Relaxed point defects in Ga3LiBeMg2Te8 (P-4)

Each is one defect in a periodic cell, named by the atoms that it adds and removes. Nearby atoms may have rearranged, and its site needn't be the most stable one. Unless it was free, the lattice is the bulk crystal's, which may come from another functional.

Ga in place of one Te atom (Be4Ga13Li4Mg8Te31, charge +2, atomic moments summing to 0.6 μB), relaxed in r2SCAN:
60
Lattice="-12.4906 0 0 0 -12.4906 0 -6.2453 -6.2453 11.7847" pbc="T T T"
Ga -6.264 -12.477 0.004
Te -4.734 -10.789 1.323
Te -1.515 -7.938 1.347
Te -10.966 -4.554 1.289
Te -4.686 -4.592 1.321
Te -7.731 -1.759 1.321
Ga -11.933 -10.864 1.428
Te -7.76 -7.934 1.352
Te -1.469 -1.568 1.365
Mg -3.171 -12.433 2.933
Ga -6.218 -9.349 2.945
Mg -9.319 -6.182 2.873
Ga -12.476 -3.158 2.906
Ga -6.18 -3.174 2.943
Mg -3.157 -6.257 2.951
Ga -12.561 -9.112 3.187
Mg -8.784 -12.998 3.483
Te -4.631 -14.21 4.513
Te -7.831 -10.696 4.547
Te -14.098 -4.5 4.474
Te -7.852 -4.487 4.525
Te -10.964 -14.234 4.55
Te -14.092 -10.733 4.561
Te -4.639 -7.991 4.55
Te -10.781 -7.899 4.569
Li -12.504 -12.468 5.948
Li -6.208 -12.456 5.92
Li -12.519 -6.215 5.874
Li -6.263 -6.25 5.875
Be -15.6 -3.116 5.872
Be -9.415 -3.137 5.901
Be -9.357 -9.372 5.968
Be -15.635 -9.348 5.959
Te -8.015 -14.06 7.2
Te -4.512 -4.644 7.202
Te -14.211 -14.118 7.262
Te -10.783 -10.86 7.275
Te -4.482 -10.912 7.304
Te -14.184 -7.85 7.252
Te -7.961 -7.84 7.286
Te -10.815 -4.637 7.272
Mg -6.245 -15.589 8.747
Ga -9.394 -12.478 8.813
Ga -9.457 -6.285 8.785
Ga -15.583 -6.208 8.76
Mg -12.523 -15.619 8.918
Ga -15.589 -12.553 8.851
Mg -12.499 -9.37 8.9
Mg -6.248 -9.406 8.854
Te -7.932 -17.214 10.334
Te -10.765 -14.035 10.437
Te -14.161 -11.025 10.447
Te -7.937 -10.977 10.435
Te -16.944 -7.814 10.378
Te -14.247 -17.22 10.488
Te -17.092 -14.075 10.451
Te -10.808 -7.763 10.482
Ga -6.288 -6.396 11.463
Ga -12.462 -12.528 11.779
Ga -6.245 -12.49 11.751

Ga in place of one Te atom (Be4Ga13Li4Mg8Te31, charge +4, atomic moments summing to 0.6 μB), relaxed in r2SCAN:
60
Lattice="-12.4906 0 0 0 -12.4906 0 -6.2453 -6.2453 11.7847" pbc="T T T"
Ga -0.087 -6.214 0.123
Ga -6.189 -0.106 0.143
Te -4.754 -10.787 1.349
Te -11.011 -4.525 1.322
Te -4.667 -4.529 1.32
Te -7.771 -1.795 1.342
Te -1.554 -8.01 1.373
Te -1.634 -1.737 1.428
Te -7.677 -7.78 1.575
Mg -3.208 -6.267 2.936
Mg -3.176 -12.448 2.958
Mg -9.494 -6.109 3.004
Ga -12.548 -3.195 2.982
Ga -6.202 -3.189 2.974
Ga -6.216 -9.506 3.077
Mg -8.953 -12.94 3.384
Ga -12.83 -8.937 3.425
Te -4.66 -14.227 4.531
Te -14.14 -4.58 4.531
Te -7.852 -4.514 4.548
Te -10.997 -14.277 4.575
Te -14.128 -10.784 4.629
Te -7.887 -10.773 4.619
Te -10.819 -7.974 4.607
Te -4.675 -8.012 4.556
Li -6.324 -6.321 5.887
Be -9.413 -3.155 5.9
Be -3.153 -3.153 5.861
Li -12.497 -12.512 5.975
Li -6.248 -12.543 5.96
Be -3.186 -9.383 5.959
Li -12.554 -6.269 5.954
Be -9.392 -9.433 6.057
Te -10.799 -4.68 7.228
Te -4.591 -4.669 7.191
Te -14.272 -14.14 7.262
Te -8.044 -14.114 7.253
Te -10.825 -10.915 7.342
Te -4.573 -10.892 7.271
Te -14.275 -7.887 7.299
Te -7.999 -7.881 7.337
Ga -15.79 -6.302 8.722
Mg -6.378 -15.761 8.751
Mg -12.438 -15.59 8.796
Ga -15.611 -12.458 8.753
Ga -9.417 -12.535 8.848
Ga -9.488 -6.29 8.805
Mg -6.282 -9.45 8.903
Mg -12.565 -9.406 8.924
Te -14.083 -17.413 10.319
Te -17.252 -13.98 10.318
Te -8.029 -17.248 10.455
Te -10.804 -14.067 10.489
Te -14.241 -11.035 10.492
Te -7.973 -11.031 10.468
Te -17.036 -7.813 10.504
Te -10.841 -7.812 10.464
Ga -14.782 -14.877 10.966
Ga -6.653 -6.694 11.392
Ga -12.409 -12.435 11.765

Ga in place of one Te atom (Be4Ga13Li4Mg8Te31, charge -4, atomic moments summing to 0.6 μB), relaxed in r2SCAN:
60
Lattice="-12.4906 0 0 0 -12.4906 0 -6.2453 -6.2453 11.7847" pbc="T T T"
Ga -12.459 -12.306 0.108
Ga -12.42 -6.674 0.079
Ga -11.002 -10.765 1.308
Te -11.07 -4.737 1.299
Te -4.676 -4.497 1.319
Te -1.528 -1.677 1.32
Te -4.725 -10.836 1.373
Te -7.678 -7.865 1.394
Te -7.753 -1.641 1.35
Te -1.731 -7.914 1.503
Mg -9.33 -12.222 2.722
Ga -12.467 -9.499 2.797
Mg -3.046 -12.498 2.938
Mg -9.406 -6.258 2.921
Ga -6.208 -3.076 2.926
Ga -6.19 -9.33 3.025
Mg -3.123 -6.099 2.982
Ga -12.401 -3.06 2.959
Te -4.63 -14.2 4.536
Te -10.728 -14.007 4.482
Te -14.122 -10.722 4.547
Te -10.908 -7.969 4.52
Te -4.631 -7.836 4.547
Te -7.847 -4.481 4.468
Te -7.831 -10.737 4.554
Te -14.093 -4.452 4.557
Be -9.306 -15.5 5.835
Li -12.487 -6.22 5.838
Be -15.571 -15.578 5.94
Li -12.536 -12.507 5.908
Li -6.196 -12.424 5.934
Be -9.384 -9.335 5.862
Be -3.144 -9.292 5.862
Li -6.28 -6.192 5.936
Te -10.784 -4.536 7.135
Te -4.503 -10.763 7.183
Te -14.19 -7.822 7.241
Te -7.856 -14.133 7.311
Te -14.305 -14.036 7.302
Te -10.746 -10.881 7.255
Te -7.999 -7.847 7.254
Te -4.526 -4.603 7.291
Mg -12.539 -15.541 8.75
Ga -9.459 -6.21 8.719
Ga -9.33 -12.509 8.8
Mg -6.215 -9.401 8.804
Ga -15.64 -6.282 8.827
Mg -12.58 -9.467 8.854
Mg -6.244 -15.736 9.058
Ga -16.181 -12.755 9.118
Te -10.851 -7.801 10.313
Te -8.087 -17.295 10.391
Te -14.095 -17.249 10.378
Te -10.834 -13.997 10.394
Te -7.724 -11.199 10.386
Te -14.199 -11.029 10.417
Te -17.13 -7.743 10.4
Te -17.093 -15.018 11.191
Ga -12.483 -12.411 11.748
Ga -12.446 -6.28 11.753

Ga in place of one Li atom (Be4Ga13Li3Mg8Te32, charge +2), relaxed in r2SCAN:
60
Lattice="-12.4906 0 0 0 -12.4906 0 -6.2453 -6.2453 11.7847" pbc="T T T"
Ga -6.246 -6.249 0.059
Te -10.958 -10.813 1.274
Te -4.745 -10.799 1.349
Te -1.509 -7.945 1.347
Te -10.979 -4.535 1.348
Te -7.764 -1.697 1.348
Te -1.54 -1.676 1.281
Te -7.772 -7.926 1.388
Te -4.731 -4.559 1.386
Mg -3.18 -12.555 2.847
Mg -9.318 -12.428 2.847
Ga -12.405 -9.357 2.889
Mg -3.121 -6.262 2.928
Mg -9.373 -6.226 2.931
Ga -12.577 -3.13 2.89
Ga -6.245 -9.366 2.982
Ga -6.257 -3.122 2.981
Te -10.923 -14.159 4.499
Te -4.639 -14.208 4.53
Te -14.056 -10.829 4.495
Te -7.849 -10.786 4.531
Te -10.89 -7.988 4.515
Te -4.579 -8.033 4.538
Te -14.082 -4.514 4.512
Te -7.911 -4.464 4.542
Be -9.395 -9.403 5.82
Be -3.09 -3.105 5.814
Ga -12.487 -12.491 5.877
Li -6.24 -12.497 5.898
Li -12.486 -6.252 5.873
Li -6.241 -6.255 5.905
Be -9.381 -15.598 5.981
Be -15.594 -9.394 5.972
Te -8.037 -7.912 7.235
Te -14.203 -7.843 7.246
Te -4.467 -4.574 7.236
Te -7.974 -14.083 7.268
Te -14.145 -14.045 7.281
Te -10.838 -10.937 7.289
Te -4.523 -10.892 7.264
Te -10.79 -4.642 7.253
Ga -9.379 -6.258 8.797
Ga -15.62 -6.232 8.793
Mg -12.424 -15.66 8.936
Mg -6.219 -15.605 8.857
Ga -9.36 -12.582 8.892
Ga -15.63 -12.403 8.882
Mg -6.271 -9.369 8.852
Mg -12.557 -9.314 8.93
Te -14.184 -17.226 10.426
Te -7.927 -17.223 10.384
Te -17.016 -14.004 10.443
Te -7.955 -10.982 10.434
Te -17.051 -7.764 10.393
Te -10.796 -7.762 10.44
Te -10.804 -14.032 10.516
Te -14.168 -10.961 10.495
Ga -6.248 -6.249 11.722
Ga -18.73 -12.489 11.78
Ga -12.496 -6.249 11.782

Ga in place of one Mg atom (Be4Ga13Li4Mg7Te32, charge -1), relaxed in r2SCAN:
60
Lattice="-12.4906 0 0 0 -12.4906 0 -6.2453 -6.2453 11.7847" pbc="T T T"
Ga -0.006 -12.491 0.003
Te -4.684 -10.8 1.318
Te -10.977 -4.568 1.299
Te -4.798 -4.55 1.312
Te -10.989 -10.806 1.373
Te -7.716 -7.966 1.386
Te -1.549 -7.887 1.364
Te -1.504 -1.701 1.353
Te -7.773 -1.611 1.359
Mg -3.117 -12.503 2.885
Mg -9.359 -6.253 2.852
Mg -3.156 -6.192 2.923
Ga -6.264 -3.092 2.943
Mg -9.369 -12.444 2.984
Ga -6.137 -9.369 2.992
Ga -12.507 -9.342 2.961
Ga -12.466 -3.161 2.97
Te -10.887 -14.212 4.53
Te -4.635 -14.22 4.512
Te -14.119 -10.752 4.504
Te -7.81 -10.711 4.522
Te -10.885 -7.934 4.496
Te -14.114 -4.525 4.548
Te -7.872 -4.51 4.484
Te -4.568 -7.939 4.581
Li -12.537 -12.508 5.845
Be -9.328 -9.309 5.839
Li -6.258 -12.498 5.88
Li -6.259 -6.241 5.867
Be -9.371 -3.119 5.877
Be -3.129 -3.127 5.891
Be -15.561 -9.357 5.958
Li -12.53 -6.295 5.955
Te -10.675 -10.947 7.008
Te -7.947 -14.14 7.241
Te -4.489 -4.682 7.233
Te -10.785 -4.61 7.249
Te -14.264 -14.06 7.265
Te -4.549 -10.886 7.256
Te -7.996 -7.797 7.272
Te -14.1 -7.994 7.402
Ga -9.367 -12.461 8.704
Mg -6.221 -15.671 8.815
Mg -12.512 -15.58 8.838
Mg -6.255 -9.336 8.84
Ga -15.553 -6.305 8.784
Ga -9.372 -6.159 8.848
Ga -15.71 -12.516 8.863
Ga -12.308 -9.703 9.128
Te -14.177 -17.213 10.402
Te -7.881 -17.166 10.435
Te -17.115 -14.091 10.434
Te -10.878 -13.891 10.358
Te -7.936 -10.981 10.375
Te -17.057 -7.746 10.423
Te -10.73 -7.639 10.486
Te -14.502 -11.02 10.613
Ga -6.265 -12.507 11.745
Ga -12.477 -18.69 11.77
Ga -12.621 -12.457 11.756

Ga in place of one Be atom (Be3Ga13Li4Mg8Te32, charge +1), relaxed in r2SCAN:
60
Lattice="-12.4906 0 0 0 -12.4906 0 -6.2453 -6.2453 11.7847" pbc="T T T"
Ga -12.487 -6.253 -0.001
Ga -6.241 -6.243 0.001
Ga -0.009 -0.011 -0.001
Te -10.986 -10.799 1.334
Te -4.712 -10.819 1.331
Te -7.763 -7.937 1.336
Te -1.551 -7.917 1.328
Te -4.732 -4.561 1.349
Te -10.993 -4.546 1.337
Te -7.755 -1.698 1.336
Te -1.523 -1.682 1.354
Mg -9.418 -12.544 2.859
Mg -3.125 -12.501 2.925
Ga -12.561 -9.404 2.903
Ga -6.192 -9.335 2.91
Mg -9.322 -6.189 2.858
Mg -3.126 -6.234 2.926
Ga -12.504 -3.125 2.965
Ga -6.239 -3.118 2.962
Te -7.778 -10.854 4.43
Te -10.963 -7.894 4.415
Te -10.88 -14.233 4.521
Te -4.631 -14.229 4.526
Te -14.104 -10.766 4.529
Te -4.63 -7.981 4.525
Te -14.101 -4.519 4.528
Te -7.852 -4.509 4.521
Li -12.52 -12.534 5.843
Li -6.214 -6.218 5.844
Li -6.205 -12.531 5.939
Be -15.614 -9.375 5.898
Ga -9.375 -9.373 5.886
Li -12.524 -6.224 5.936
Be -15.612 -3.13 5.897
Be -9.367 -3.128 5.891
Te -14.224 -14.095 7.254
Te -7.978 -14.098 7.255
Te -4.52 -10.884 7.263
Te -14.231 -7.85 7.259
Te -10.774 -4.63 7.254
Te -4.526 -4.636 7.255
Te -10.859 -10.96 7.357
Te -7.893 -7.776 7.351
Ga -15.618 -12.499 8.818
Ga -15.627 -6.238 8.816
Mg -12.504 -15.608 8.86
Mg -6.238 -15.61 8.859
Ga -9.341 -12.548 8.873
Mg -6.197 -9.41 8.923
Mg -12.548 -9.318 8.927
Ga -9.411 -6.187 8.867
Te -14.176 -17.225 10.426
Te -7.919 -17.202 10.446
Te -17.051 -14.009 10.438
Te -14.191 -10.993 10.448
Te -7.939 -10.981 10.446
Te -10.812 -14.034 10.46
Te -17.035 -7.753 10.455
Te -10.795 -7.756 10.455
Ga -12.502 -18.733 11.783

Ga in place of one Be atom (Be3Ga13Li4Mg8Te32, charge -1), relaxed in r2SCAN:
60
Lattice="-12.4906 0 0 0 -12.4906 0 -6.2453 -6.2453 11.7847" pbc="T T T"
Ga -12.477 -12.451 0.016
Ga -6.283 -6.251 0.019
Te -4.448 -10.855 1.136
Te -1.551 -7.9 1.32
Te -10.984 -4.57 1.334
Te -4.727 -4.549 1.337
Te -7.706 -1.66 1.305
Te -10.977 -10.77 1.369
Te -7.693 -7.953 1.382
Te -1.502 -1.666 1.35
Ga -5.967 -9.452 2.761
Mg -3.102 -12.504 2.94
Mg -9.271 -12.441 2.875
Mg -9.351 -6.285 2.901
Mg -3.087 -6.199 2.922
Ga -12.466 -3.114 2.949
Ga -6.241 -3.117 2.949
Ga -12.521 -9.309 2.952
Te -7.598 -10.746 4.261
Te -10.821 -14.187 4.463
Te -4.655 -14.214 4.533
Te -14.089 -10.75 4.527
Te -4.555 -7.979 4.469
Te -10.963 -7.896 4.484
Te -14.091 -4.472 4.537
Te -7.86 -4.506 4.504
Li -12.571 -12.615 5.803
Li -6.23 -6.287 5.792
Be -9.36 -15.585 5.876
Li -6.264 -12.45 5.857
Be -15.593 -9.354 5.899
Li -12.51 -6.217 5.922
Be -3.155 -3.129 5.898
Ga -9.522 -9.82 6.066
Te -8.033 -14.007 7.235
Te -4.552 -4.655 7.215
Te -14.27 -14.114 7.27
Te -4.542 -10.843 7.263
Te -14.216 -7.842 7.297
Te -7.913 -7.76 7.294
Te -10.762 -4.59 7.257
Te -11.385 -11.237 7.742
Mg -6.257 -15.561 8.76
Ga -15.645 -12.464 8.824
Ga -15.631 -6.217 8.814
Ga -9.316 -6.183 8.801
Mg -12.489 -15.574 8.877
Ga -9.498 -12.556 8.92
Mg -6.253 -9.311 8.886
Mg -12.694 -9.302 9.125
Te -14.135 -17.231 10.434
Te -7.854 -17.165 10.391
Te -17.081 -14.017 10.403
Te -7.949 -10.983 10.398
Te -10.747 -7.757 10.39
Te -17.035 -7.731 10.468
Te -10.821 -14.096 10.582
Te -14.352 -11.005 10.605
Ga -6.261 -12.488 11.754
Ga -12.387 -6.241 11.759

Ga in place of one Mg atom (Be8Ga25Li8Mg15Te64, charge +1), relaxed in r2SCAN:
120
Lattice="0 12.4906 -11.7847 12.4906 0 -11.7847 -12.4906 0 -11.7847" pbc="T T T"
Te 1.62 10.749 -30.848
Li -0.012 12.468 -29.488
Li 0.001 6.245 -29.447
Be 3.117 9.372 -29.45
Te 1.728 7.859 -28.085
Te -1.716 10.873 -28.105
Te 4.487 10.922 -28.088
Mg -0.001 3.123 -26.486
Mg -6.245 9.368 -26.473
Mg -0.004 9.356 -26.479
Mg 6.245 9.368 -26.496
Te 1.686 4.73 -24.918
Te -1.693 7.762 -24.917
Te 4.569 7.758 -24.926
Te -4.517 11.014 -24.921
Te 1.68 10.974 -24.905
Te 7.923 10.976 -24.925
Ga -0.003 6.247 -23.58
Ga 6.24 6.244 -23.563
Te 1.513 1.68 -22.229
Te -1.515 4.565 -22.23
Te 4.727 4.56 -22.217
Te -4.745 7.936 -22.229
Te 1.502 7.935 -22.226
Te 7.75 7.921 -22.212
Te -7.747 10.799 -22.231
Te 4.739 10.814 -22.212
Te 10.987 10.8 -22.228
Te -1.503 10.86 -22.233
Mg -3.123 6.253 -20.669
Mg 3.123 6.26 -20.658
Mg -9.369 12.483 -20.67
Mg 9.367 12.475 -20.659
Ga -6.232 3.111 -20.588
Ga -0.001 3.122 -20.63
Ga 6.23 3.134 -20.587
Mg -9.36 6.247 -20.619
Mg 9.349 6.245 -20.63
Ga -6.246 9.368 -20.598
Ga 0.005 9.383 -20.611
Ga 6.245 9.368 -20.597
Mg -3.131 12.489 -20.618
Te -1.596 1.713 -19.065
Te 1.597 4.527 -19.066
Te -1.618 7.983 -19.061
Te 4.601 1.722 -19.031
Te -4.6 4.52 -19.032
Te 7.847 4.508 -19.03
Te -7.85 7.985 -19.025
Te 4.632 7.975 -19.045
Te 10.883 7.964 -19.042
Te -4.639 10.748 -19.025
Te 1.61 10.767 -19.044
Te 7.861 10.757 -19.047
Li 6.241 0.004 -17.677
Be -9.366 3.122 -17.665
Be -3.094 3.083 -17.692
Be 9.367 3.12 -17.665
Be 3.094 3.157 -17.691
Li -6.239 6.235 -17.677
Li 0.014 6.259 -17.702
Li 6.244 6.25 -17.68
Be -3.115 9.361 -17.665
Be 3.127 9.374 -17.681
Be 9.365 9.358 -17.681
Li 0.003 12.485 -17.662
Li 6.249 12.48 -17.68
Te -4.515 1.621 -16.321
Te 1.657 1.65 -16.271
Te 7.969 1.604 -16.309
Te -7.972 4.641 -16.31
Te -1.658 4.593 -16.271
Te 4.513 4.622 -16.322
Te 10.761 4.636 -16.305
Te -4.487 7.812 -16.305
Te 1.714 7.862 -16.321
Te 7.967 7.858 -16.304
Te -1.73 10.877 -16.3
Te 4.522 10.877 -16.303
Ga -3.112 0.01 -14.804
Ga -0.001 3.122 -14.75
Ga 3.109 6.235 -14.805
Ga 9.367 6.247 -14.754
Ga 3.122 12.489 -14.754
Ga 3.12 0.012 -14.691
Mg -6.257 3.126 -14.705
Mg 6.256 3.122 -14.704
Ga -9.369 6.242 -14.748
Ga -3.121 6.232 -14.691
Mg 0.004 9.381 -14.695
Te -1.594 1.599 -13.22
Te 1.594 4.644 -13.22
Te -7.928 1.514 -13.139
Te 4.56 1.539 -13.116
Te 10.805 1.514 -13.134
Te -4.56 4.704 -13.115
Te 7.93 4.731 -13.138
Te 4.519 7.72 -13.139
Te -1.68 7.76 -13.121
Te 1.693 10.972 -13.133
Ga -6.247 0.004 -11.793
Ga 0.05 0.035 -11.767
Ga 6.249 0 -11.778
Ga -0.051 6.208 -11.769
Ga 6.246 6.241 -11.793
Ga 0.002 12.489 -11.796
Te -4.751 1.665 -10.406
Te 1.533 1.704 -10.401
Te 7.763 1.685 -10.432
Te -1.535 4.54 -10.403
Te 4.748 4.578 -10.408
Te 1.502 7.874 -10.448
Mg 3.142 0 -8.845
Ga -0.001 3.123 -8.782
Ga -0.007 9.351 -8.828
Te -1.61 1.722 -7.24
Te 4.645 1.735 -7.245
Te 1.612 4.52 -7.242
Te 1.729 1.608 -4.521
Ga -3.124 0.002 -2.963

Mg in place of one Li atom (Be8Ga24Li7Mg17Te64, charge +1), relaxed in r2SCAN:
120
Lattice="0 12.4906 -11.7847 12.4906 0 -11.7847 -12.4906 0 -11.7847" pbc="T T T"
Te 1.644 10.741 -30.886
Be 3.142 9.357 -29.423
Te 1.731 7.849 -28.09
Te 4.529 10.886 -28.092
Te -1.746 10.856 -28.035
Mg 0.001 3.124 -26.497
Mg -6.25 9.373 -26.498
Mg 6.254 9.357 -26.48
Ga 3.149 12.447 -26.489
Mg 0.031 9.32 -26.44
Te 1.685 4.726 -24.923
Te -1.698 7.751 -24.912
Te 4.558 7.765 -24.917
Te -4.554 10.968 -24.914
Te 1.684 10.96 -24.893
Te 7.931 10.974 -24.923
Ga 0.008 6.244 -23.576
Ga 6.242 12.481 -23.579
Te 1.518 1.677 -22.242
Te -1.518 4.563 -22.226
Te 4.734 4.568 -22.218
Te -4.742 7.921 -22.214
Te 1.505 7.92 -22.211
Te 7.754 7.927 -22.216
Te -7.743 10.797 -22.231
Te -1.508 10.809 -22.208
Te 4.734 10.814 -22.212
Te 10.971 10.815 -22.241
Ga 0.039 3.153 -20.651
Mg 3.134 6.255 -20.651
Mg 9.314 12.463 -20.7
Ga -6.256 3.125 -20.597
Ga 6.252 3.138 -20.608
Mg -3.122 6.253 -20.643
Ga -6.238 9.369 -20.596
Ga 0.001 9.365 -20.593
Ga 6.236 9.356 -20.607
Te -1.646 1.751 -19.102
Te 4.641 1.729 -19.049
Te -4.626 4.508 -19.044
Te 1.606 4.522 -19.047
Te 7.856 4.517 -19.04
Te -7.864 7.982 -19.042
Te -1.614 7.975 -19.04
Te 4.636 7.973 -19.038
Te 10.886 7.968 -19.044
Te -4.634 10.76 -19.041
Te 1.609 10.761 -19.044
Te 7.851 10.76 -19.048
Mg -0.002 -0.001 -17.687
Be -9.368 3.121 -17.671
Be 3.13 3.131 -17.71
Li -12.483 6.236 -17.674
Li -6.245 6.244 -17.677
Li 6.245 6.243 -17.673
Li -0.006 6.251 -17.675
Be -3.121 9.369 -17.672
Be 3.121 9.369 -17.677
Be 9.361 9.356 -17.709
Li 6.237 12.485 -17.679
Be -3.141 3.134 -17.639
Te -4.531 1.606 -16.305
Te 1.743 1.635 -16.253
Te 7.974 1.611 -16.315
Te -7.973 4.639 -16.311
Te -1.733 4.644 -16.305
Te 4.506 4.624 -16.315
Te 10.764 4.638 -16.316
Te -4.521 7.854 -16.313
Te 1.726 7.853 -16.317
Te 7.982 7.865 -16.315
Te -1.728 10.885 -16.311
Te 4.515 10.882 -16.313
Ga 9.367 6.239 -14.759
Ga 3.12 6.251 -14.76
Ga -3.154 0.046 -14.702
Mg -6.257 3.138 -14.693
Mg 6.249 3.119 -14.713
Mg -0.033 3.173 -14.656
Ga -9.356 6.238 -14.742
Ga -3.14 6.255 -14.742
Mg -0.002 9.369 -14.713
Te -7.929 1.514 -13.138
Te -1.683 1.529 -13.108
Te 4.553 1.522 -13.132
Te 10.801 1.518 -13.146
Te -4.56 4.73 -13.13
Te 1.698 4.738 -13.126
Te 7.928 4.729 -13.144
Te -1.686 7.764 -13.14
Te 4.562 7.76 -13.147
Te 1.689 10.972 -13.144
Ga -6.244 0.009 -11.791
Ga 0 0 -11.761
Ga -6.247 6.248 -11.787
Ga -0.01 6.246 -11.793
Ga 6.244 6.245 -11.795
Te -4.737 1.679 -10.428
Te 1.507 1.683 -10.423
Te 7.737 1.694 -10.447
Te -1.507 4.571 -10.428
Te 4.736 4.571 -10.43
Te 1.515 7.929 -10.441
Mg -9.317 0.031 -8.915
Mg -3.122 0.003 -8.855
Mg 3.12 0.001 -8.854
Mg -3.134 6.239 -8.867
Mg 3.119 6.241 -8.857
Ga -0.041 9.34 -8.865
Ga -0.002 3.129 -8.809
Te -1.608 1.73 -7.259
Te 4.635 1.73 -7.254
Te 1.615 4.516 -7.256
Li -6.234 0.004 -5.897
Li 0.001 -0.001 -5.893
Be -3.119 3.122 -5.894
Te 1.727 1.607 -4.526
Ga -3.127 -0.001 -2.974
Ga 3.124 0.002 -2.973
Ga -0.001 0.001 -0.037

Li in place of one Mg atom (Be8Ga24Li9Mg15Te64, charge -1), relaxed in r2SCAN:
120
Lattice="0 12.4906 -11.7847 12.4906 0 -11.7847 -12.4906 0 -11.7847" pbc="T T T"
Ga 0.004 9.365 -32.385
Te 1.599 10.766 -30.819
Be -3.122 9.374 -29.452
Te 1.724 7.856 -28.1
Te -1.739 10.891 -28.087
Te 4.516 10.876 -28.096
Mg -0.002 3.123 -26.492
Mg -6.246 9.368 -26.486
Mg 0.002 9.389 -26.494
Mg 6.242 9.368 -26.502
Te 1.682 4.732 -24.926
Te -1.681 7.764 -24.929
Te 4.557 7.766 -24.924
Te -4.571 10.97 -24.924
Te 1.683 10.99 -24.932
Te 7.928 10.969 -24.924
Ga -0.003 6.248 -23.571
Ga -6.239 12.489 -23.573
Te 1.499 1.673 -22.207
Te -1.507 4.57 -22.208
Te 4.744 4.575 -22.213
Te -4.742 7.91 -22.202
Te 1.505 7.922 -22.209
Te 7.75 7.923 -22.215
Te -7.755 10.823 -22.203
Te -1.508 10.809 -22.216
Te 4.731 10.812 -22.216
Te 10.978 10.812 -22.211
Ga -6.251 3.134 -20.602
Ga -0.004 3.122 -20.582
Ga 6.244 3.111 -20.601
Mg -3.123 6.241 -20.627
Mg 3.115 6.237 -20.64
Ga -6.247 9.369 -20.598
Ga -0.01 9.372 -20.6
Ga 6.241 9.369 -20.603
Te -7.863 7.969 -19.053
Te -4.628 10.763 -19.052
Te -1.619 1.731 -19.037
Te 4.636 1.731 -19.04
Te -4.64 4.511 -19.04
Te 1.613 4.511 -19.038
Te 7.857 4.516 -19.047
Te -1.601 7.967 -19.034
Te 4.633 7.974 -19.044
Te 10.873 7.978 -19.043
Te 1.614 10.755 -19.043
Te 7.854 10.759 -19.044
Li -6.245 0.001 -17.674
Li -6.244 6.248 -17.678
Li 6.239 6.237 -17.672
Be -9.367 9.371 -17.681
Be -3.125 9.361 -17.679
Be 3.118 9.359 -17.667
Li -6.247 12.483 -17.679
Li -0.001 12.488 -17.685
Li 0.012 0.023 -17.644
Be -3.117 3.145 -17.646
Be 3.109 3.096 -17.647
Li -0.017 6.214 -17.639
Te -4.519 1.599 -16.308
Te 1.7 1.647 -16.288
Te 7.968 1.612 -16.309
Te -7.973 4.634 -16.309
Te -1.709 4.596 -16.285
Te 4.508 4.646 -16.306
Te 10.76 4.637 -16.311
Te 1.731 7.846 -16.302
Te -4.521 7.86 -16.311
Te 7.97 7.852 -16.312
Te -1.729 10.88 -16.314
Te 4.516 10.881 -16.31
Ga 3.084 0.028 -14.802
Ga -3.093 6.216 -14.8
Ga -9.368 6.25 -14.756
Ga -3.128 12.485 -14.757
Ga -3.103 0.029 -14.713
Mg -6.232 3.119 -14.707
Li 0.001 3.121 -14.688
Mg 6.225 3.128 -14.709
Ga 3.096 6.221 -14.711
Ga 9.363 6.245 -14.749
Mg -0.007 9.349 -14.708
Te -1.676 1.542 -13.154
Te 4.554 1.507 -13.153
Te 1.673 4.706 -13.152
Te -7.928 1.515 -13.138
Te 10.806 1.512 -13.142
Te -4.56 4.736 -13.149
Te 7.926 4.726 -13.138
Te -1.69 7.745 -13.148
Te 4.568 7.768 -13.139
Te 1.678 10.972 -13.142
Ga -0.037 0.019 -11.831
Ga 6.232 0.001 -11.806
Ga -6.24 6.243 -11.805
Ga 0.03 6.228 -11.83
Ga 6.234 6.246 -11.79
Ga -0.003 12.487 -11.786
Te -4.731 1.685 -10.438
Te 1.495 1.669 -10.438
Te 7.74 1.669 -10.427
Te -1.502 4.578 -10.437
Te 4.726 4.56 -10.441
Te 1.502 7.928 -10.431
Mg -3.118 0 -8.876
Mg 3.107 0.004 -8.869
Mg 9.368 0.007 -8.856
Mg -3.115 6.242 -8.868
Mg 3.113 6.246 -8.877
Mg -9.373 0.003 -8.844
Ga -0.003 3.124 -8.835
Te -1.612 1.732 -7.266
Te 4.63 1.726 -7.264
Te 1.61 4.513 -7.266
Be -3.125 3.12 -5.894
Be 3.123 3.122 -5.895
Li -0.001 6.244 -5.899
Te 1.727 1.608 -4.527
Ga 3.123 -0.001 -2.965
